Relaxed surfaces of VTiNb10B24 (P-6m2)

Miller indices refer to the conventional cell with roughly a = 5.3 Å, c = 13.2 Å. A slab's termination, or an adsorbate's site, needn't be the most stable one. Unless it was free, the lattice is the bulk crystal's, which may come from another functional.

A (10-12) slab (96 B, 40 Nb, 4 Ti and 4 V atoms, net moment 1.4 μB), relaxed in r2SCAN with the first 68 atoms held:
144
Lattice="5.3465 0 0 0 16.1199 0 0 0 30.5568" pbc="T T F"
Nb 2.673 7.11 11.83
Nb 0 15.219 11.796
B 0.901 1.357 12.087
B 4.445 1.357 12.087
B 1.784 9.357 12.139
B 3.563 9.357 12.139
Nb 0 3.549 12.446
Nb 2.673 11.608 12.444
B 1.782 13.858 12.749
B 3.565 13.858 12.749
B 0.893 5.742 12.806
B 4.454 5.742 12.806
Nb 0 8.018 13.079
Nb 2.673 16.085 13.073
B 1.795 2.246 13.353
B 3.552 2.246 13.353
B 0.892 10.245 13.403
B 4.454 10.245 13.403
Ti 2.673 4.434 13.706
Nb 0 12.495 13.708
B 0.89 14.746 14.014
B 4.457 14.746 14.014
B 1.772 6.617 14.052
B 3.574 6.617 14.052
Nb 0 0.878 14.32
Nb 2.673 8.88 14.36
B 0.893 3.143 14.631
B 4.454 3.143 14.631
B 1.782 11.13 14.664
B 3.565 11.13 14.664
V 0 5.322 14.971
Nb 2.673 13.382 14.972
B 0.879 7.506 15.319
B 4.468 7.506 15.319
B 1.781 15.634 15.278
B 3.565 15.634 15.278
Nb 2.673 1.76 15.586
Nb 0 9.772 15.62
B 1.772 4.018 15.877
B 3.574 4.018 15.877
B 0.89 12.018 15.929
B 4.457 12.018 15.929
Nb 2.673 6.21 16.236
Nb 0 14.269 16.235
B 0.891 0.4 16.539
B 4.455 0.4 16.539
B 1.78 8.403 16.597
B 3.566 8.403 16.597
Nb 0 2.627 16.864
Nb 2.673 10.679 16.869
B 0.879 4.907 17.143
B 4.468 4.907 17.143
B 1.781 12.906 17.193
B 3.565 12.906 17.193
Ti 0 7.095 17.497
Nb 2.673 15.156 17.498
B 1.784 1.288 17.804
B 3.563 1.288 17.804
B 0.901 9.278 17.843
B 4.445 9.278 17.843
Nb 2.673 3.539 18.11
Nb 0 11.541 18.15
B 1.78 5.804 18.421
B 3.566 5.804 18.421
B 0.891 13.791 18.455
B 4.455 13.791 18.455
V 2.673 7.983 18.761
Nb 0 16.043 18.762
V 0 0.074 7.746
B 0.829 2.133 7.828
B 4.518 2.133 7.828
Nb 0 4.413 8.211
B 1.787 14.894 8.312
B 3.56 14.894 8.312
B 0.842 6.623 8.384
B 4.504 6.623 8.384
Nb 2.673 0.909 8.696
Nb 0 8.898 8.815
B 1.799 3.129 8.862
B 3.547 3.129 8.862
B 0.843 11.117 8.996
B 4.504 11.117 8.996
Nb 2.673 5.336 9.312
Nb 0 13.427 9.277
B 1.804 7.6 9.426
B 3.542 7.6 9.426
B 0.888 15.701 9.624
B 4.459 15.701 9.624
Nb 2.673 9.81 9.932
Ti 0 1.775 10.009
B 1.8 12.072 10.068
B 3.547 12.072 10.068
B 0.906 3.939 10.268
B 4.44 3.939 10.268
Nb 2.673 14.299 10.482
Nb 0 6.197 10.611
B 1.789 0.505 10.851
B 3.557 0.505 10.851
B 0.896 8.441 10.865
B 4.45 8.441 10.865
V 2.673 2.685 11.241
Nb 0 10.693 11.227
B 0.892 12.952 11.442
B 4.455 12.952 11.442
B 1.797 4.852 11.519
B 3.55 4.852 11.519
B 0.889 2.169 19.087
B 4.458 2.169 19.087
B 1.794 10.19 19.129
B 3.553 10.19 19.129
Nb 0 4.412 19.345
Nb 2.673 12.467 19.349
B 0.894 6.663 19.661
B 4.452 6.663 19.661
B 1.777 14.713 19.724
B 3.57 14.713 19.724
Nb 2.673 0.835 19.99
Nb 0 8.89 20.053
B 1.775 3.084 20.334
B 3.571 3.084 20.334
B 0.887 11.076 20.498
B 4.459 11.076 20.498
Nb 2.673 5.304 20.576
Nb 0 13.342 20.659
B 1.794 7.572 20.903
B 3.553 7.572 20.903
B 0.867 15.552 21.175
B 4.479 15.552 21.175
Nb 0 1.711 21.282
Ti 2.673 9.761 21.275
B 1.833 12.043 21.562
B 3.513 12.043 21.562
B 0.871 3.922 21.763
B 4.476 3.922 21.763
Nb 0 6.172 21.839
Nb 2.673 14.256 21.773
B 1.831 0.41 22.215
B 3.516 0.41 22.215
B 0.873 8.341 22.232
B 4.474 8.341 22.232
Nb 2.673 2.634 22.387
B 1.829 4.92 22.799
B 3.518 4.92 22.799
Nb 2.673 7.097 22.964

A (10-12) slab (96 B, 40 Nb, 4 Ti and 4 V atoms, net moment 1.5 μB), relaxed in r2SCAN with the first 62 atoms held:
144
Lattice="5.3465 0 0 0 16.1199 0 0 0 29.901" pbc="T T F"
V 2.673 7.983 11.791
Nb 0 16.043 11.792
B 0.892 2.175 12.098
B 4.454 2.175 12.098
B 1.795 10.167 12.139
B 3.552 10.167 12.139
Nb 0 4.421 12.406
Nb 2.673 12.433 12.44
B 0.901 6.679 12.697
B 4.445 6.679 12.697
B 1.784 14.679 12.75
B 3.563 14.679 12.75
Nb 2.673 0.81 13.055
Nb 0 8.871 13.057
B 1.782 3.061 13.36
B 3.565 3.061 13.36
B 0.893 11.064 13.417
B 4.454 11.064 13.417
Nb 2.673 5.288 13.684
Nb 0 13.34 13.69
B 1.795 7.568 13.963
B 3.552 7.568 13.963
B 0.892 15.567 14.014
B 4.454 15.567 14.014
Nb 0 1.697 14.318
Ti 2.673 9.756 14.317
B 0.89 3.949 14.625
B 4.457 3.949 14.625
B 1.772 11.939 14.663
B 3.574 11.939 14.663
Nb 0 6.2 14.93
Nb 2.673 14.202 14.971
B 0.893 8.465 15.241
B 4.454 8.465 15.241
B 1.782 0.332 15.275
B 3.565 0.332 15.275
Nb 2.673 2.585 15.582
V 0 10.644 15.581
B 1.781 4.836 15.889
B 3.565 4.836 15.889
B 0.879 12.828 15.929
B 4.468 12.828 15.929
Nb 2.673 7.082 16.197
Nb 0 15.094 16.231
B 0.89 1.221 16.54
B 4.457 1.221 16.54
B 1.772 9.34 16.488
B 3.574 9.34 16.488
Nb 0 3.471 16.846
Nb 2.673 11.532 16.847
B 0.891 5.722 17.15
B 4.455 5.722 17.15
B 1.78 13.725 17.207
B 3.566 13.725 17.207
Nb 0 7.949 17.475
Nb 2.673 16.001 17.48
B 1.781 2.108 17.804
B 3.565 2.108 17.804
B 0.879 10.229 17.754
B 4.468 10.229 17.754
Nb 2.673 4.358 18.109
Ti 0 12.417 18.107
Nb 2.673 8.894 7.567
B 1.827 11.026 7.744
B 3.519 11.026 7.744
B 0.797 3.218 7.764
B 4.549 3.218 7.764
Nb 2.673 13.33 8.159
V 0 5.277 8.284
B 0.867 7.508 8.347
B 4.479 7.508 8.347
B 1.828 15.553 8.341
B 3.518 15.553 8.341
Nb 2.673 1.727 8.666
Nb 0 9.754 8.703
B 1.796 4.078 8.768
B 3.55 4.078 8.768
B 0.871 12.024 8.786
B 4.475 12.024 8.786
Nb 2.673 6.222 9.298
Nb 0 14.238 9.271
B 0.868 0.382 9.41
B 4.478 0.382 9.41
B 1.778 8.387 9.646
B 3.569 8.387 9.646
Nb 0 2.598 9.906
Nb 2.673 10.644 9.963
B 0.889 4.898 10.206
B 4.458 4.898 10.206
B 1.776 12.873 10.211
B 3.57 12.873 10.211
Ti 0 7.103 10.558
Nb 2.673 15.13 10.569
B 1.781 1.278 10.788
B 3.565 1.278 10.788
B 0.896 9.292 10.873
B 4.451 9.292 10.873
Nb 2.673 3.53 11.132
Nb 0 11.549 11.191
B 1.785 5.802 11.45
B 3.562 5.802 11.45
B 0.887 13.791 11.463
B 4.46 13.791 11.463
B 1.788 6.612 18.436
B 3.558 6.612 18.436
B 0.898 14.601 18.462
B 4.448 14.601 18.462
Nb 2.673 8.848 18.709
Nb 0 0.751 18.772
B 1.783 11.113 19.028
B 3.564 11.113 19.028
B 0.89 3.009 19.111
B 4.456 3.009 19.111
Nb 0 5.277 19.327
V 2.673 13.295 19.339
B 0.897 7.531 19.693
B 4.45 7.531 19.693
B 1.792 15.499 19.707
B 3.555 15.499 19.707
Nb 0 9.766 19.933
Nb 2.673 1.693 19.987
B 0.899 12.013 20.252
B 4.448 12.013 20.252
B 1.805 3.912 20.485
B 3.542 3.912 20.485
Nb 2.673 6.169 20.63
Nb 0 14.192 20.593
B 0.878 0.222 21.133
B 4.468 0.222 21.133
B 1.802 8.378 21.115
B 3.545 8.378 21.115
Nb 0 2.569 21.24
Nb 2.673 10.633 21.2
B 1.809 12.873 21.539
B 3.538 12.873 21.539
B 0.846 4.859 21.557
B 4.501 4.859 21.557
Nb 0 7.077 21.743
Ti 2.673 15.095 21.762
B 1.871 1.134 22.121
B 3.476 1.134 22.121
B 0.846 9.377 22.157
B 4.501 9.377 22.157
Nb 0 11.512 22.324

A (0001) slab (48 B, 20 Nb, 2 Ti and 2 V atoms), relaxed in r2SCAN with the first 36 atoms held:
72
Lattice="5.3465 0 0 0 9.2624 0 0 0 26.3065" pbc="T T F"
Nb 0 0 10.693
Nb 2.673 1.544 10.723
Nb 0 3.087 10.718
Nb 2.673 4.631 10.693
Nb 0 6.175 10.723
Nb 2.673 7.719 10.718
B 0.879 1.539 12.399
B 4.468 1.539 12.399
B 1.78 3.1 12.399
B 3.566 3.1 12.399
B 0.901 4.623 12.399
B 4.445 4.623 12.399
B 1.795 6.17 12.399
B 3.552 6.17 12.399
B 0.893 7.732 12.399
B 4.454 7.732 12.399
B 1.772 9.254 12.399
B 3.574 9.254 12.399
V 0 -0.001 13.987
Nb 2.673 1.546 13.987
Ti 0 3.086 13.987
V 2.673 4.63 13.987
Nb 0 6.177 13.987
Ti 2.673 7.717 13.987
B 0.879 1.539 15.574
B 4.468 1.539 15.574
B 1.78 3.1 15.574
B 3.566 3.1 15.574
B 0.901 4.623 15.574
B 4.445 4.623 15.574
B 1.795 6.17 15.574
B 3.552 6.17 15.574
B 0.893 7.732 15.574
B 4.454 7.732 15.574
B 1.772 9.254 15.574
B 3.574 9.254 15.574
Nb 0 0 7.535
Nb 2.673 1.544 7.534
Nb 0 3.087 7.537
Nb 2.673 4.631 7.535
Nb 0 6.175 7.534
Nb 2.673 7.719 7.537
B 1.783 0 9.035
B 3.563 0 9.035
B 0.892 1.545 9.034
B 4.454 1.545 9.034
B 1.782 3.086 9.034
B 3.565 3.086 9.034
B 0.89 4.632 9.035
B 4.456 4.632 9.035
B 1.781 6.176 9.034
B 3.566 6.176 9.034
B 0.892 7.717 9.034
B 4.455 7.717 9.034
Nb 0 0 17.227
Nb 2.673 1.544 17.199
Nb 0 3.087 17.213
Nb 2.673 4.631 17.227
Nb 0 6.175 17.199
Nb 2.673 7.719 17.213
B 1.785 0.003 18.87
B 3.562 0.003 18.87
B 0.895 1.545 18.871
B 4.451 1.545 18.871
B 1.783 3.084 18.87
B 3.563 3.084 18.87
B 0.888 4.634 18.87
B 4.458 4.634 18.87
B 1.778 6.176 18.871
B 3.569 6.176 18.871
B 0.89 7.715 18.87
B 4.456 7.715 18.87

A (10-10) slab (96 B, 40 Nb, 4 Ti and 4 V atoms), relaxed in r2SCAN with the first 72 atoms held:
144
Lattice="5.3465 0 0 0 13.1931 0 0 0 31.7649" pbc="T T F"
Ti 2.673 0 12.021
B 0.893 1.588 12.036
B 4.454 1.588 12.036
Nb 2.673 3.269 12.023
B 0.891 4.93 12.022
B 4.455 4.93 12.022
Nb 2.673 6.597 12.023
B 0.891 8.263 12.022
B 4.455 8.263 12.022
Nb 2.673 9.924 12.023
B 0.893 11.605 12.036
B 4.454 11.605 12.036
V 0 0 13.566
B 1.772 1.588 13.559
B 3.574 1.588 13.559
Nb 0 3.294 13.567
B 1.784 4.93 13.567
B 3.563 4.93 13.567
Nb 0 6.597 13.567
B 1.784 8.263 13.567
B 3.563 8.263 13.567
Nb 0 9.9 13.567
B 1.772 11.605 13.559
B 3.574 11.605 13.559
Nb 2.673 0 15.112
B 0.879 1.587 15.106
B 4.468 1.587 15.106
Nb 2.673 3.263 15.111
B 0.892 4.93 15.112
B 4.454 4.93 15.112
Nb 2.673 6.597 15.111
B 0.892 8.263 15.112
B 4.454 8.263 15.112
Nb 2.673 9.93 15.111
B 0.879 11.606 15.106
B 4.468 11.606 15.106
Ti 0 0 16.652
B 1.78 1.588 16.667
B 3.566 1.588 16.667
Nb 0 3.269 16.654
B 1.782 4.93 16.653
B 3.565 4.93 16.653
Nb 0 6.597 16.654
B 1.782 8.263 16.653
B 3.565 8.263 16.653
Nb 0 9.924 16.654
B 1.78 11.605 16.667
B 3.566 11.605 16.667
V 2.673 0 18.197
B 0.901 1.588 18.19
B 4.445 1.588 18.19
Nb 2.673 3.294 18.198
B 0.89 4.93 18.199
B 4.457 4.93 18.199
Nb 2.673 6.597 18.198
B 0.89 8.263 18.199
B 4.457 8.263 18.199
Nb 2.673 9.9 18.198
B 0.901 11.605 18.19
B 4.445 11.605 18.19
Nb 0 0 19.744
B 1.795 1.587 19.737
B 3.552 1.587 19.737
Nb 0 3.263 19.742
B 1.781 4.93 19.743
B 3.565 4.93 19.743
Nb 0 6.597 19.742
B 1.781 8.263 19.743
B 3.565 8.263 19.743
Nb 0 9.93 19.742
B 1.795 11.606 19.737
B 3.552 11.606 19.737
B 1.828 1.575 7.444
B 3.519 1.575 7.444
B 1.813 4.924 7.386
B 3.533 4.924 7.386
B 1.813 8.27 7.386
B 3.533 8.27 7.386
B 1.828 11.618 7.444
B 3.519 11.618 7.444
Ti 0 0 7.475
Nb 0 3.256 7.475
Nb 0 6.597 7.459
Nb 0 9.937 7.475
B 0.9 1.586 8.922
B 4.447 1.586 8.922
Nb 2.673 3.273 8.914
B 0.891 4.929 8.909
B 4.455 4.929 8.909
Nb 2.673 6.597 8.893
B 0.891 8.264 8.909
B 4.455 8.264 8.909
Nb 2.673 9.92 8.914
B 0.9 11.607 8.922
B 4.447 11.607 8.922
V 2.673 0 8.953
Nb 0 0 10.487
B 1.792 1.588 10.484
B 3.554 1.588 10.484
Nb 0 3.266 10.484
B 1.782 4.932 10.475
B 3.565 4.932 10.475
Nb 0 6.597 10.477
B 1.782 8.261 10.475
B 3.565 8.261 10.475
Nb 0 9.928 10.484
B 1.792 11.605 10.484
B 3.554 11.605 10.484
Ti 2.673 0 21.272
B 0.895 1.589 21.288
B 4.451 1.589 21.288
Nb 2.673 3.265 21.285
B 0.89 4.932 21.289
B 4.456 4.932 21.289
Nb 2.673 6.597 21.288
B 0.89 8.261 21.289
B 4.456 8.261 21.289
Nb 2.673 9.928 21.285
B 0.895 11.604 21.288
B 4.451 11.604 21.288
V 0 0 22.816
B 1.775 1.584 22.82
B 3.572 1.584 22.82
B 1.775 11.609 22.82
B 3.572 11.609 22.82
Nb 0 3.273 22.855
B 1.781 4.932 22.854
B 3.566 4.932 22.854
Nb 0 6.597 22.873
B 1.781 8.262 22.854
B 3.566 8.262 22.854
Nb 0 9.92 22.855
Nb 2.673 0 24.289
B 0.848 1.574 24.326
B 4.499 1.574 24.326
Nb 2.673 3.264 24.282
Nb 2.673 6.597 24.303
Nb 2.673 9.929 24.282
B 0.848 11.619 24.326
B 4.499 11.619 24.326
B 0.862 4.923 24.378
B 4.485 4.923 24.378
B 0.862 8.27 24.378
B 4.485 8.27 24.378
